Relaxed point defects in Pb8Zr5Ti3O24 (Pm)

Each is one defect in a periodic cell, named by the atoms that it adds and removes. Nearby atoms may have rearranged, and its site needn't be the most stable one. Unless it was free, the lattice is the bulk crystal's, which may come from another functional.

In in place of one Zr atom (InO48Pb16Ti6Zr9, charge +3), loosely relaxed in r2SCAN:
80
Lattice="8.1863 -8.0968 -0.0082 -8.1863 -8.0968 0.0082 -8.0481 0 -8.4191" pbc="T T T"
Pb -8.001 -14.046 -8.353
Pb -7.962 -1.988 -8.345
Pb -12.047 -10.167 -8.177
Pb -3.875 -6.026 -8.172
Pb -3.747 -10.243 -8.068
Pb -11.992 -5.972 -8.146
O -9.847 -6.055 -6.928
O -7.667 -3.962 -6.896
O -7.826 -7.987 -6.758
O 0.354 -8.185 -6.691
O -1.593 -6.066 -6.729
O -5.676 -5.962 -6.662
O -3.743 -4.07 -6.666
O -5.681 -14.091 -6.624
O -3.711 -12.137 -6.577
O -11.906 -8.058 -6.607
O -5.594 -2.073 -6.619
O -7.719 -12.152 -6.505
O -9.78 -10.093 -6.493
O -3.772 -7.979 -6.498
Ti -5.909 -12.15 -6.374
O -5.644 -10.146 -6.365
O -1.672 -10.148 -6.438
Zr -14.033 -8.063 -6.441
Zr -9.883 -8.061 -6.378
Zr -5.858 -8.092 -6.414
Zr -9.735 -4.085 -6.411
Ti -5.85 -4.029 -6.428
Zr -9.906 -12.143 -6.314
Zr -1.73 -8.076 -6.338
O -5.722 -3.984 -4.614
O -5.757 -12.197 -4.523
O -8.652 -4.493 -4.484
O 2.369 -8.171 -4.424
O -9.586 -7.742 -4.35
O -1.927 -12.495 -4.302
Pb -4.1 -10.506 -4.275
O -1.499 -8 -4.32
O -6.103 -7.636 -4.343
O -1.59 -4.17 -4.32
Pb -4.294 -5.945 -4.197
Pb -4.263 -1.974 -4.211
Pb -4.229 -14.194 -4.119
Pb 0.262 -9.827 -4.052
Pb -7.969 -10.296 -3.999
Pb 0.167 -6.079 -3.959
Pb -7.908 -6.486 -3.683
O -4.021 -12.245 -2.548
O -5.777 -10.179 -2.476
O -3.993 -7.931 -2.465
O -1.674 -1.998 -2.546
O -1.482 -10.165 -2.427
O 2.241 -10.179 -2.419
O 4.263 -8.069 -2.43
O 2.272 -6.099 -2.355
O -6.414 -5.548 -2.416
O 0.382 -3.964 -2.35
O -7.757 -8.194 -2.269
O 0.412 -8.119 -2.327
O -3.892 -4.124 -2.301
Zr -1.961 -8.122 -2.224
O -1.525 -6.089 -2.193
Zr -1.805 -4.042 -2.164
O -1.306 -14.173 -2.141
Ti -5.911 -12.236 -2.05
In -2.013 -12.172 -2.077
Ti -5.832 -8.388 -2.084
Zr -10.12 -8.137 -2.09
Ti 2.268 -8.056 -2.045
Ti -5.67 -3.888 -1.948
O -5.776 -8.267 -0.288
O 2.455 -4.02 -0.309
O 2.36 -12.012 -0.168
O -1.733 -8.255 -0.219
O 6.351 -8.27 -0.151
O 2.354 -8.063 -0.24
O -1.813 -3.82 -0.161
O -1.476 -12.063 -0.085
Pb -0.089 -10.074 -0.024
Pb 0.11 -6.181 -0.036

In in place of one Zr atom (InO48Pb16Ti6Zr9, charge +2, atomic moments summing to 0.9 μB), loosely relaxed in r2SCAN:
80
Lattice="8.1863 -8.0968 -0.0082 -8.1863 -8.0968 0.0082 -8.0481 0 -8.4191" pbc="T T T"
Pb -3.919 -9.874 -8.375
Pb -12.128 -6.336 -8.389
Pb -7.995 -6.252 -8.269
Pb -8.013 -1.848 -8.286
Pb -12.127 -10.193 -8.194
Pb -3.949 -6.004 -8.204
O -1.869 -10.156 -6.769
O -11.971 -8.126 -6.815
O -3.787 -8.051 -6.818
O -9.906 -10.107 -6.72
O -1.694 -6.085 -6.688
O -10.021 -6.038 -6.723
O -3.813 -4.059 -6.699
O -5.526 -14.042 -6.635
O -5.506 -10.251 -6.619
O 0.324 -8.168 -6.556
O -7.859 -8.062 -6.553
O -5.708 -6.035 -6.582
O -5.677 -2.063 -6.567
O -7.788 -12.133 -6.464
Ti -6.023 -12.145 -6.529
O -7.69 -4.027 -6.506
Zr -9.978 -12.144 -6.358
Zr -14.042 -8.068 -6.329
Zr -9.96 -8.067 -6.312
Zr -5.851 -8.13 -6.329
Zr -1.774 -8.125 -6.317
Ti -5.887 -4.047 -6.338
In -9.741 -4.044 -6.202
O -5.488 -12.155 -4.72
O -5.757 -4.053 -4.525
O 2.447 -8.075 -4.362
O -1.769 -4.007 -4.364
O -2.161 -12.111 -4.251
O -9.979 -8.114 -4.333
O -5.746 -8.086 -4.345
O -1.8 -8.14 -4.34
Pb -4.124 -13.996 -4.104
Pb -4.109 -10.323 -4.117
Pb -4.228 -6.011 -4.081
Pb -4.236 -2.088 -4.098
Pb -7.925 -10.146 -3.903
Pb 0.321 -10.087 -3.865
Pb 0.281 -6.052 -3.907
Pb -7.848 -6.1 -3.849
O -7.807 -8.101 -2.458
O 0.376 -8.077 -2.471
O 0.41 -4.051 -2.548
O -4.015 -4.033 -2.537
O 0.362 -12.142 -2.425
O -5.891 -10.14 -2.373
O 2.265 -10.144 -2.424
O -5.911 -6.029 -2.406
O 2.304 -6.049 -2.386
O -3.989 -12.138 -2.259
O -1.569 -6.045 -2.326
Zr -1.951 -4.046 -2.323
O -1.546 -2.046 -2.275
O -1.546 -14.177 -2.242
Zr -1.899 -12.145 -2.173
O -1.538 -10.109 -2.209
O 4.24 -8.193 -2.213
Zr -10.11 -8.113 -2.232
Zr -1.924 -8.073 -2.24
O -3.948 -7.989 -2.199
Ti -5.932 -8.184 -2.116
Ti 2.258 -8.03 -2.118
Ti -5.96 -12.145 -1.963
Ti -5.946 -4.043 -2.011
O -5.98 -8.087 -0.284
O 2.201 -8.105 -0.292
O 2.389 -12.137 -0.212
O -1.585 -8.05 -0.202
O 6.597 -8.117 -0.208
O -2.767 -4.065 -0.233
O -1.346 -4.064 -0.208
O 2.214 -4.047 -0.212
O -1.668 -12.163 -0.148
Pb -0.159 -14.239 -0.029
Pb -0.154 -10.043 -0.027

La in place of one Ti atom (LaO48Pb16Ti5Zr10, charge -1), loosely relaxed in r2SCAN:
80
Lattice="8.1863 -8.0968 -0.0082 -8.1863 -8.0968 0.0082 -8.0481 0 -8.4191" pbc="T T T"
Pb -12.221 -10.292 -8.385
O -5.923 -7.613 -8.384
Pb -12.142 -6.174 -8.395
Pb -7.932 -14.273 -8.307
Pb -3.972 -10.386 -8.32
Pb -8.001 -10.306 -8.302
Pb -7.939 -6.16 -8.289
Pb -4.004 -6.085 -8.312
Pb -7.957 -2.167 -8.321
O -11.919 -8.224 -6.934
O -10.066 -6.056 -6.87
O -5.918 -10.167 -6.758
O -3.767 -8.262 -6.802
O -1.742 -6.05 -6.844
O -5.875 -2.098 -6.757
O -7.741 -12.264 -6.693
O -7.748 -4.222 -6.651
O -5.556 -14.076 -6.551
O -3.817 -11.889 -6.569
O -3.807 -3.824 -6.589
O -9.534 -10.111 -6.465
Zr -9.968 -12.154 -6.402
O -1.363 -10.133 -6.395
Zr -13.99 -8.133 -6.433
Zr -9.934 -8.095 -6.397
Zr -5.844 -8.128 -6.365
Zr -1.776 -8.118 -6.427
O 0.374 -7.837 -6.391
O -7.852 -7.731 -6.392
O -5.492 -5.955 -6.36
Zr -9.967 -4.082 -6.391
Ti -5.884 -12.161 -6.339
Ti -5.874 -4.106 -6.304
O -5.867 -11.91 -4.552
O 2.824 -8.209 -4.532
O -2.006 -7.784 -4.455
O -5.847 -3.954 -4.513
O -1.598 -12.347 -4.395
O -9.999 -7.813 -4.398
O -1.637 -4.166 -4.403
O -5.632 -8.17 -4.332
Pb 0.142 -10.323 -4.158
Pb 0.058 -6.184 -4.186
Pb -4.002 -2.321 -4.162
Pb -4.014 -14.214 -4.092
Pb -7.961 -10.213 -4.065
Pb -4.068 -10.204 -4.059
Pb -7.961 -6.175 -4.067
Pb -4.048 -6.214 -4.078
O 0.106 -8.23 -2.871
O 2.142 -5.817 -2.686
O -1.834 -10.15 -2.64
O -7.789 -8.261 -2.554
O -1.901 -2.006 -2.606
O -3.881 -12.23 -2.439
O 2.645 -10.42 -2.401
O -5.983 -6.105 -2.45
O -3.851 -4.288 -2.42
O 0.382 -11.952 -2.325
O -5.667 -10.09 -2.304
O 0.339 -3.726 -2.309
O -1.292 -14.148 -2.17
Zr -1.84 -12.181 -2.2
Zr -9.96 -8.099 -2.18
Ti -5.923 -8.127 -2.164
Zr -1.855 -8.127 -2.209
O -3.911 -7.908 -2.219
O 4.509 -7.523 -2.174
O -1.467 -6.064 -2.224
Zr -1.848 -4.064 -2.193
Ti -5.965 -12.147 -2.144
La 2.259 -8.183 -2.146
Ti -5.938 -4.16 -2.1
O 2.417 -12.24 -0.293
O -6.013 -7.987 -0.312
O 2.373 -4.172 -0.337
O -1.777 -11.887 -0.191
O 6.7 -8.267 -0.191
O -1.478 -8.244 -0.225
O -1.854 -3.752 -0.173

La in place of one Ti atom (LaO48Pb16Ti5Zr10, charge +1), loosely relaxed in r2SCAN:
80
Lattice="8.1863 -8.0968 -0.0082 -8.1863 -8.0968 0.0082 -8.0481 0 -8.4191" pbc="T T T"
Pb -3.922 -10.401 -8.355
Pb -12.165 -6.201 -8.399
Pb -3.95 -6.106 -8.383
Pb -7.907 -14.245 -8.339
Pb -12.201 -10.281 -8.335
Pb -7.988 -10.328 -8.302
O -5.922 -7.437 -8.347
Pb -7.987 -6.107 -8.304
Pb -7.97 -2.172 -8.289
O -11.931 -8.262 -6.868
O -3.772 -8.264 -6.894
O -1.695 -6.029 -6.902
O -7.715 -12.247 -6.814
O -5.915 -10.169 -6.758
O -10.052 -6.06 -6.821
O -5.903 -2.113 -6.745
O -7.711 -4.258 -6.621
O -5.604 -14.097 -6.547
O -3.844 -11.934 -6.518
O -9.481 -10.104 -6.467
Zr -1.808 -8.068 -6.468
O -3.79 -3.79 -6.535
Zr -9.953 -12.15 -6.427
Zr -5.836 -8.153 -6.401
Zr -14.015 -8.134 -6.4
Zr -9.93 -8.093 -6.394
O 0.338 -7.891 -6.351
O -7.829 -7.716 -6.35
Zr -10.007 -4.094 -6.39
Ti -5.864 -12.182 -6.346
O -1.426 -10.114 -6.344
Ti -5.853 -4.054 -6.231
O -5.272 -5.97 -5.969
O -5.954 -11.946 -4.558
O 2.757 -8.198 -4.476
O -2.365 -7.486 -4.471
O -5.942 -3.803 -4.47
O -1.601 -12.315 -4.391
O -10.047 -7.851 -4.372
O -1.425 -4.081 -4.433
Pb 0.085 -10.33 -4.274
O -5.543 -8.188 -4.318
Pb 0.163 -6.135 -4.194
Pb -3.927 -2.245 -4.205
Pb -4.022 -14.278 -4.059
Pb -7.971 -10.296 -4.141
Pb -4.068 -10.292 -4.089
Pb -8.03 -6.2 -4.115
Pb -4.212 -6.382 -3.995
O 0.041 -8.237 -3.018
O -3.777 -4.547 -2.866
O -1.928 -10.103 -2.704
O -5.986 -6.071 -2.621
O 2.099 -5.852 -2.623
O -2.009 -2.023 -2.57
O -7.805 -8.253 -2.515
O -3.918 -12.245 -2.432
O 0.384 -11.886 -2.28
O 2.899 -10.448 -2.312
O -5.663 -10.093 -2.268
O 0.333 -3.698 -2.251
O -1.373 -14.127 -2.169
Zr -1.858 -12.144 -2.212
Zr -9.986 -8.107 -2.167
Zr -1.857 -8.094 -2.193
O -3.931 -7.783 -2.184
O -1.359 -6.055 -2.206
Ti -5.968 -4.118 -2.196
Zr -1.781 -4.084 -2.237
Ti -5.961 -12.179 -2.088
Ti -5.976 -8.226 -2.138
La 2.156 -8.244 -2.117
O 4.438 -7.574 -2.121
O 2.517 -12.322 -0.402
O -6.025 -7.978 -0.303
O 2.369 -4.22 -0.292
O -1.801 -11.823 -0.2
O 6.665 -8.281 -0.163
O -1.509 -8.235 -0.229
O -1.917 -3.787 -0.199

La in place of one Ti atom (LaO48Pb16Ti5Zr10, atomic moments summing to 0.9 μB), loosely relaxed in r2SCAN:
80
Lattice="8.1863 -8.0968 -0.0082 -8.1863 -8.0968 0.0082 -8.0481 0 -8.4191" pbc="T T T"
Pb -12.208 -10.288 -8.363
O -5.927 -7.558 -8.371
Pb -12.159 -6.188 -8.405
Pb -7.915 -14.253 -8.315
Pb -3.958 -10.381 -8.325
Pb -7.988 -10.324 -8.286
Pb -7.953 -6.139 -8.285
Pb -4.002 -6.091 -8.329
Pb -7.945 -2.182 -8.305
O -11.922 -8.243 -6.91
O -1.726 -6.043 -6.864
O -5.908 -10.169 -6.755
O -3.767 -8.261 -6.837
O -10.053 -6.061 -6.843
O -5.884 -2.103 -6.759
O -7.727 -12.261 -6.733
O -7.734 -4.217 -6.636
O -3.802 -3.804 -6.558
O -5.576 -14.09 -6.533
O -3.83 -11.915 -6.535
O -9.512 -10.112 -6.461
Zr -1.786 -8.099 -6.464
Zr -9.964 -12.154 -6.41
O -1.396 -10.122 -6.362
Zr -13.997 -8.133 -6.414
Zr -9.932 -8.099 -6.39
Zr -5.837 -8.134 -6.374
O 0.358 -7.857 -6.363
O -7.839 -7.737 -6.362
Zr -9.989 -4.09 -6.389
Ti -5.87 -12.176 -6.329
Ti -5.863 -4.088 -6.265
O -5.422 -5.958 -6.235
O -5.898 -11.925 -4.542
O 2.803 -8.218 -4.508
O -2.148 -7.655 -4.455
O -5.88 -3.885 -4.485
O -1.586 -12.325 -4.391
O -10.02 -7.833 -4.385
O -1.552 -4.142 -4.41
O -5.571 -8.15 -4.324
Pb 0.112 -10.347 -4.235
Pb 0.103 -6.156 -4.199
Pb -3.953 -2.29 -4.167
Pb -4.013 -14.25 -4.064
Pb -7.982 -10.244 -4.092
Pb -4.054 -10.246 -4.075
Pb -7.982 -6.19 -4.085
Pb -4.104 -6.29 -4.014
O 0.066 -8.238 -2.959
O -1.874 -10.13 -2.663
O 2.127 -5.834 -2.651
O -3.817 -4.415 -2.586
O -1.921 -2.018 -2.588
O -7.79 -8.256 -2.549
O -5.981 -6.092 -2.521
O -3.89 -12.234 -2.435
O 0.389 -11.916 -2.295
O 2.801 -10.44 -2.313
O -5.65 -10.078 -2.285
O 0.346 -3.708 -2.283
O -1.324 -14.142 -2.17
Zr -1.842 -12.166 -2.199
Ti -5.943 -8.171 -2.153
Zr -9.973 -8.101 -2.17
Zr -1.852 -8.117 -2.192
O -3.908 -7.837 -2.194
O -1.398 -6.066 -2.202
Zr -1.8 -4.083 -2.2
Ti -5.954 -12.163 -2.123
La 2.207 -8.217 -2.142
O 4.478 -7.566 -2.146
Ti -5.95 -4.149 -2.13
O 2.457 -12.294 -0.328
O -6.018 -7.967 -0.31
O 2.375 -4.189 -0.321
O -1.785 -11.865 -0.192
O 6.69 -8.274 -0.179
O -1.471 -8.242 -0.222
O -1.881 -3.772 -0.178

Cu in place of one Zr atom (CuO48Pb16Ti6Zr9, charge -3), relaxed in r2SCAN:
80
Lattice="8.1863 -8.0968 -0.0082 -8.1863 -8.0968 0.0082 -8.0481 0 -8.4191" pbc="T T T"
Pb -8.047 -6.21 -8.375
Pb -12.07 -10.204 -8.248
Pb -3.945 -10.162 -8.239
Pb -12.101 -6.073 -8.206
Pb -3.903 -6.042 -8.246
O -9.903 -10.124 -6.851
O -1.709 -10.119 -6.864
O -3.769 -12.165 -6.758
O -11.939 -8.062 -6.755
O -3.747 -8.103 -6.777
O -3.735 -4.062 -6.786
O -9.854 -6.086 -6.679
O -1.674 -6.075 -6.666
O -5.687 -14.114 -6.64
O -5.64 -10.194 -6.599
O 0.359 -8.234 -6.581
O -7.835 -8.029 -6.586
O -5.639 -6.01 -6.613
O -7.696 -4.045 -6.582
O -5.602 -2.1 -6.565
Zr -9.917 -4.046 -6.506
Ti -5.897 -12.159 -6.368
O -7.729 -12.112 -6.419
Zr -9.905 -8.129 -6.369
Zr -5.855 -8.132 -6.388
Zr -1.716 -8.094 -6.373
Ti -5.877 -4.053 -6.422
Zr -9.868 -12.144 -6.35
Zr -14.03 -8.089 -6.345
O -5.676 -12.18 -4.571
O -5.596 -4.076 -4.575
O -1.538 -12.087 -4.529
O -9.924 -8.178 -4.369
O -1.742 -8.247 -4.388
O -5.67 -8.059 -4.396
O 2.489 -8.043 -4.377
O -1.799 -3.85 -4.383
Pb -4.22 -6.082 -4.146
Pb -4.192 -2.164 -4.144
Pb -4.071 -14.043 -3.956
Pb -4.063 -10.236 -3.969
Pb -0.018 -10.369 -3.926
Pb -7.882 -10.087 -3.924
Pb 0.397 -6.143 -3.935
Pb -8.221 -5.754 -3.933
O 0.389 -4.069 -2.562
O 0.595 -12.15 -2.479
O -4.066 -12.115 -2.513
O -1.579 -6.07 -2.506
O -5.902 -10.14 -2.45
O 2.422 -10.103 -2.359
O -7.76 -8.104 -2.415
O 0.421 -8.007 -2.416
O 2.317 -6.017 -2.432
O -3.862 -3.983 -2.37
O -1.549 -14.16 -2.292
O -3.897 -8.213 -2.323
O 4.287 -7.987 -2.299
O -5.706 -6.071 -2.329
Zr -1.818 -4.057 -2.256
O -1.494 -10.111 -2.207
Zr -10.079 -8.069 -2.247
Zr -1.885 -8.107 -2.238
O -1.462 -2.016 -2.247
Ti -5.947 -12.144 -2.052
Ti 2.28 -8.176 -2.125
Ti -5.921 -8.066 -2.111
Ti -5.82 -4.082 -2.02
Cu -2.545 -12.19 -1.492
O -5.913 -8.142 -0.299
O 2.288 -8.089 -0.303
O -1.58 -4.159 -0.252
O 2.293 -4.03 -0.27
Pb -0.096 -14.109 -0.215
O 2.299 -12.132 -0.246
Pb -0.103 -10.286 -0.239
O 6.617 -8.051 -0.235
O -1.628 -7.978 -0.231
O -1.347 -12.202 -0.084
Pb 0.001 -1.851 -0.014

Cu in place of one Zr atom (CuO48Pb16Ti6Zr9, charge -1), loosely relaxed in r2SCAN:
80
Lattice="8.1863 -8.0968 -0.0082 -8.1863 -8.0968 0.0082 -8.0481 0 -8.4191" pbc="T T T"
Pb -12.091 -10.215 -8.256
Pb -8.078 -6.202 -8.34
Pb -3.904 -5.981 -8.265
Pb -8.081 -1.898 -8.339
Pb -3.89 -10.204 -8.195
Pb -12.075 -5.991 -8.188
O -9.845 -10.156 -6.799
O -11.946 -8.127 -6.802
O -3.76 -8.063 -6.807
O -1.657 -6.037 -6.809
O -3.739 -4.05 -6.794
O -5.704 -14.099 -6.652
O -7.795 -12.144 -6.692
O -3.793 -12.145 -6.692
O -1.723 -10.121 -6.701
O -9.907 -6.072 -6.695
O -5.704 -10.191 -6.649
O 0.339 -8.217 -6.563
O -7.848 -7.977 -6.555
O -5.653 -5.993 -6.609
O -5.648 -2.105 -6.605
Ti -5.92 -12.146 -6.409
Zr -14.033 -8.071 -6.383
Zr -9.931 -8.126 -6.364
Zr -5.846 -8.123 -6.392
Zr -1.743 -8.067 -6.372
O -7.767 -4.048 -6.396
Ti -5.899 -4.049 -6.378
Zr -9.922 -12.145 -6.301
Zr -9.92 -4.048 -6.307
O -5.8 -12.143 -4.612
O -5.575 -4.051 -4.567
O -9.949 -8.138 -4.373
O -5.7 -8.054 -4.402
O -1.76 -8.05 -4.38
O 2.491 -8.13 -4.411
O -1.767 -4.049 -4.372
O -1.813 -12.144 -4.278
Pb -4.153 -6.089 -4.112
Pb -4.158 -2.017 -4.12
Pb -4.122 -13.994 -3.936
Pb -4.116 -10.316 -3.938
Pb 0.293 -10.202 -3.934
Pb -7.9 -10.073 -3.898
Pb 0.288 -6.124 -3.909
Pb -7.891 -5.993 -3.918
O 0.608 -12.141 -2.58
O 0.383 -8.187 -2.499
O -7.804 -8.009 -2.49
O 0.335 -4.045 -2.514
O -1.606 -14.027 -2.358
O -4.163 -12.146 -2.405
Cu -1.74 -12.146 -2.35
O -1.612 -10.263 -2.361
O -5.972 -10.115 -2.407
O 2.421 -10.114 -2.416
O -5.77 -6.076 -2.406
O 2.21 -6.075 -2.412
O -3.851 -4.047 -2.353
O -3.909 -8.186 -2.294
O 4.278 -7.994 -2.301
O -1.548 -6.111 -2.31
O -1.553 -1.985 -2.311
Zr -1.884 -8.164 -2.243
Zr -10.068 -8.029 -2.236
Zr -1.819 -4.048 -2.164
Ti -5.908 -8.082 -2.097
Ti 2.278 -8.119 -2.107
Ti -5.8 -4.051 -2.062
Ti 2.187 -4.051 -1.989
O -1.559 -12.145 -0.495
O 2.337 -12.144 -0.283
O -5.964 -8.132 -0.305
O 2.223 -8.067 -0.315
O -1.573 -8.111 -0.238
O 6.612 -8.083 -0.246
O 2.202 -4.046 -0.207
Pb -0.094 -14.028 -0.12
Pb -0.095 -10.262 -0.117
O -1.68 -4.046 -0.148

Cu in place of one Zr atom (CuO48Pb16Ti6Zr9, charge -2, atomic moments summing to 1 μB), loosely relaxed in r2SCAN:
80
Lattice="8.1863 -8.0968 -0.0082 -8.1863 -8.0968 0.0082 -8.0481 0 -8.4191" pbc="T T T"
Pb -8.086 -6.188 -8.355
Pb -8.088 -1.914 -8.355
Pb -3.895 -5.982 -8.254
Pb -12.083 -10.215 -8.245
Pb -3.889 -10.197 -8.21
Pb -12.074 -5.998 -8.202
O -9.855 -10.13 -6.768
O -11.95 -8.121 -6.806
O -3.764 -8.068 -6.814
O -1.667 -6.063 -6.778
O -3.757 -4.05 -6.776
O -5.689 -14.102 -6.651
O -3.789 -12.145 -6.739
O -1.736 -10.126 -6.727
O -9.92 -6.066 -6.721
O -7.761 -12.144 -6.607
O -5.688 -10.188 -6.649
O -5.642 -5.991 -6.605
O -5.637 -2.105 -6.6
O 0.337 -8.233 -6.549
O -7.849 -7.961 -6.541
Zr -9.911 -12.146 -6.355
Ti -5.902 -12.146 -6.407
Zr -14.039 -8.069 -6.388
Zr -9.929 -8.113 -6.362
Zr -5.852 -8.126 -6.396
Zr -1.742 -8.08 -6.37
O -7.761 -4.048 -6.436
Ti -5.898 -4.049 -6.375
Zr -9.919 -4.048 -6.323
O -5.728 -12.143 -4.605
O -5.602 -4.051 -4.558
O -9.961 -8.123 -4.374
O -5.688 -8.063 -4.409
O -1.771 -8.067 -4.381
O 2.504 -8.122 -4.417
O -1.754 -4.048 -4.398
O -1.805 -12.142 -4.337
Pb -4.183 -6.087 -4.13
Pb -4.188 -2.023 -4.137
Pb -4.078 -13.993 -3.929
Pb -4.074 -10.312 -3.931
Pb 0.204 -10.225 -3.906
Pb -7.881 -10.086 -3.914
Pb 0.306 -6.112 -3.925
Pb -7.978 -5.973 -3.889
O 0.574 -12.141 -2.538
O 0.396 -8.153 -2.507
O -7.79 -8.042 -2.499
O 0.369 -4.046 -2.54
O -4.117 -12.145 -2.39
O -5.94 -10.123 -2.414
O 2.404 -10.119 -2.416
O -5.786 -6.071 -2.407
O 2.242 -6.067 -2.42
O -3.863 -4.047 -2.361
O -1.588 -14.11 -2.32
Cu -1.808 -12.146 -2.272
O -1.594 -10.18 -2.323
O -3.914 -8.156 -2.29
O 4.274 -8.024 -2.298
O -1.511 -6.091 -2.334
O -1.516 -2.004 -2.335
Zr -10.076 -8.052 -2.232
Zr -1.893 -8.141 -2.239
Zr -1.823 -4.047 -2.211
Ti -5.915 -8.081 -2.102
Ti 2.272 -8.121 -2.112
Ti -5.819 -4.051 -2.062
Ti -5.973 -12.147 -1.995
O -1.579 -12.145 -0.29
O 2.329 -12.144 -0.285
O -5.967 -8.138 -0.308
O 2.218 -8.059 -0.318
O -1.577 -8.08 -0.23
O 6.61 -8.115 -0.238
O -1.648 -4.045 -0.197
O 2.215 -4.046 -0.219
Pb -0.147 -14.004 -0.149
Pb -0.149 -10.288 -0.147

Cu in place of one Zr atom (CuO48Pb16Ti6Zr9, charge +1), loosely relaxed in r2SCAN:
80
Lattice="8.1863 -8.0968 -0.0082 -8.1863 -8.0968 0.0082 -8.0481 0 -8.4191" pbc="T T T"
Pb -8.07 -10.187 -8.355
Pb -8.07 -6.007 -8.356
Pb -7.832 -14.005 -8.256
Pb -3.892 -10.175 -8.288
Pb -3.892 -6.019 -8.288
Pb -7.833 -2.189 -8.256
Pb -12.109 -10.17 -8.191
Pb -12.109 -6.025 -8.192
O -1.71 -10.063 -6.854
O -3.702 -8.097 -6.867
O -1.71 -6.132 -6.852
O -3.798 -12.18 -6.677
O -9.816 -10.159 -6.675
O 0.307 -8.097 -6.712
O -9.814 -6.034 -6.675
O -3.798 -4.015 -6.677
O -5.728 -14.116 -6.63
O -7.732 -12.239 -6.592
O -5.695 -10.214 -6.62
O -11.944 -8.096 -6.603
O -7.801 -8.098 -6.639
O -5.696 -5.981 -6.621
O -7.732 -3.954 -6.592
O -5.727 -2.079 -6.628
Zr -5.817 -8.097 -6.471
Zr -9.93 -12.186 -6.365
Zr -9.897 -8.097 -6.402
Zr -9.93 -4.008 -6.365
Ti -5.833 -12.114 -6.309
Zr -14.043 -8.098 -6.298
Ti -5.833 -4.081 -6.309
Zr -1.726 -8.097 -6.233
O -5.71 -12.148 -4.507
O -5.59 -8.097 -4.471
O -5.71 -4.047 -4.507
O -1.671 -12.041 -4.384
O -9.573 -8.097 -4.397
O -1.67 -4.151 -4.385
O -1.8 -8.098 -4.315
O 2.455 -8.097 -4.309
Pb -4.137 -14.105 -3.996
Pb -4.109 -10.054 -4.025
Pb -7.89 -9.969 -3.954
Pb -7.89 -6.225 -3.954
Pb -4.109 -6.141 -4.024
Pb -4.139 -2.09 -3.996
Pb 0.253 -10.294 -3.925
Pb 0.254 -5.9 -3.924
Cu -9.963 -8.097 -2.585
O -1.653 -14.316 -2.5
O 0.4 -12.228 -2.456
O -7.611 -8.097 -2.468
O 0.401 -3.967 -2.455
O -1.652 -1.878 -2.499
O 2.269 -10.155 -2.414
O -5.743 -10.132 -2.359
O -3.86 -8.097 -2.358
O 0.316 -8.097 -2.409
O 4.182 -8.098 -2.407
O -5.744 -6.063 -2.359
O 2.27 -6.039 -2.413
O -3.894 -12.237 -2.34
O -1.553 -10.169 -2.287
O -1.554 -6.025 -2.287
O -3.895 -3.958 -2.34
Zr -1.838 -12.249 -2.223
Zr -1.837 -8.097 -2.151
Zr -1.839 -3.944 -2.223
Ti -5.902 -12.106 -2.065
Ti 2.117 -8.098 -2.137
Ti -5.903 -4.089 -2.065
Ti -5.83 -8.098 -2.011
O 5.124 -8.098 -1.3
O 2.261 -12.217 -0.295
O 2.297 -8.099 -0.337
O 2.262 -3.977 -0.295
O -1.603 -12.172 -0.218
O -5.811 -8.098 -0.212
O -1.673 -8.096 -0.15
O -1.602 -4.022 -0.218

Cu in place of one Zr atom (CuO48Pb16Ti6Zr9, charge +3), loosely relaxed in r2SCAN:
80
Lattice="8.1863 -8.0968 -0.0082 -8.1863 -8.0968 0.0082 -8.0481 0 -8.4191" pbc="T T T"
Pb -12.038 -5.989 -8.378
Pb -8.003 -5.901 -8.373
Pb -7.859 -14.092 -8.315
Pb -8.086 -10.191 -8.265
Pb -7.844 -2.098 -8.279
Pb -12.05 -10.233 -8.181
Pb -3.909 -10.168 -8.179
Pb -3.939 -6.074 -8.172
O -5.766 -14.108 -6.951
O -11.971 -8.048 -6.992
O -1.741 -10.031 -6.86
O -1.694 -6.153 -6.878
O -3.761 -12.167 -6.831
O -3.774 -8.05 -6.731
O 0.295 -8.091 -6.749
O -9.755 -6.023 -6.716
O -5.871 -6.028 -6.653
O -3.842 -4.17 -6.66
O -9.987 -10.161 -6.592
O -7.715 -12.183 -6.451
Zr -14.01 -8.075 -6.519
O -7.752 -3.94 -6.546
O -5.671 -2.086 -6.547
Zr -9.951 -12.217 -6.36
Ti -5.816 -12.241 -6.409
O -5.633 -10.262 -6.362
Zr -9.971 -8.051 -6.435
Zr -9.908 -4 -6.402
Zr -5.887 -8.123 -6.27
Ti -5.855 -4.063 -6.292
O -7.922 -8.283 -6.158
Zr -1.755 -8.092 -6.206
O -5.389 -12.569 -4.595
O 2.589 -7.723 -4.563
O -5.82 -4.215 -4.483
O -1.812 -11.945 -4.407
O -10.787 -7.884 -4.447
O -1.719 -4.162 -4.389
O -1.731 -8.128 -4.28
O -5.756 -7.901 -4.26
Pb -4.015 -10.491 -4.187
Pb -7.887 -10.192 -4.094
Pb -7.596 -5.995 -4.064
Pb 0.216 -10.192 -3.924
Pb -4.051 -5.973 -3.944
Pb 0.348 -6.042 -3.908
Pb -4.033 -1.817 -3.945
Pb -4.186 -14.41 -3.6
O -1.769 -1.831 -2.809
Cu -10.051 -8.035 -2.743
O -2.188 -14.304 -2.56
O 0.319 -12.31 -2.455
O -5.793 -10.153 -2.522
O -7.736 -8.071 -2.543
O 0.363 -8.023 -2.5
O 0.406 -3.948 -2.506
O 2.112 -10.156 -2.365
O -3.927 -12.146 -2.344
O -1.532 -10.155 -2.264
O -5.799 -6.003 -2.297
O -1.625 -5.997 -2.282
O 2.276 -6.003 -2.251
O -3.932 -3.953 -2.3
Zr -1.848 -3.93 -2.258
Zr -1.822 -12.201 -2.202
Ti -5.69 -8.221 -2.16
O 3.962 -8.147 -2.241
O -3.832 -8.043 -2.201
Zr -1.78 -8.071 -2.124
Ti -5.918 -12.098 -2.006
Ti -5.924 -4.052 -2.019
Ti 2.125 -8.281 -1.873
O -8.729 -8.032 -1.481
O -5.991 -8.246 -0.384
O 2.219 -12.034 -0.251
O -1.557 -3.947 -0.26
O 2.215 -3.931 -0.253
O -1.646 -12.161 -0.2
O 2.016 -8.278 -0.083
O -1.483 -8.122 -0.115
